Relaxed crystal structures

Rb2CrF4 (P21/c), relaxed in r2SCAN+U:
{"group": "P2_1/c", "cell": {"a": 3.829, "b": 10.443, "c": 6.611, "beta": 91.44}, "sites": [["Cr", "2a", 0, 0, 0], ["Rb", "4e", 0.4838, 0.3212, 0.0785], ["F", "4e", 0.3538, 0.0544, 0.2049], ["F", "4e", -0.0119, 0.1727, -0.1165]]}

ScCrF5 (C2/c), relaxed in r2SCAN:
{"group": "C2/c", "cell": {"a": 8.331, "b": 7.784, "c": 7.958, "beta": 126.54}, "sites": [["Sc", "4a", 0, 0, 0], ["Cr", "4b", 0, 0.5, 0], ["F", "4e", 0, 0.0393, 0.25], ["F", "8f", 0.3019, -0.0163, 0.1937], ["F", "8f", 0.018, 0.2539, -0.0241]]}
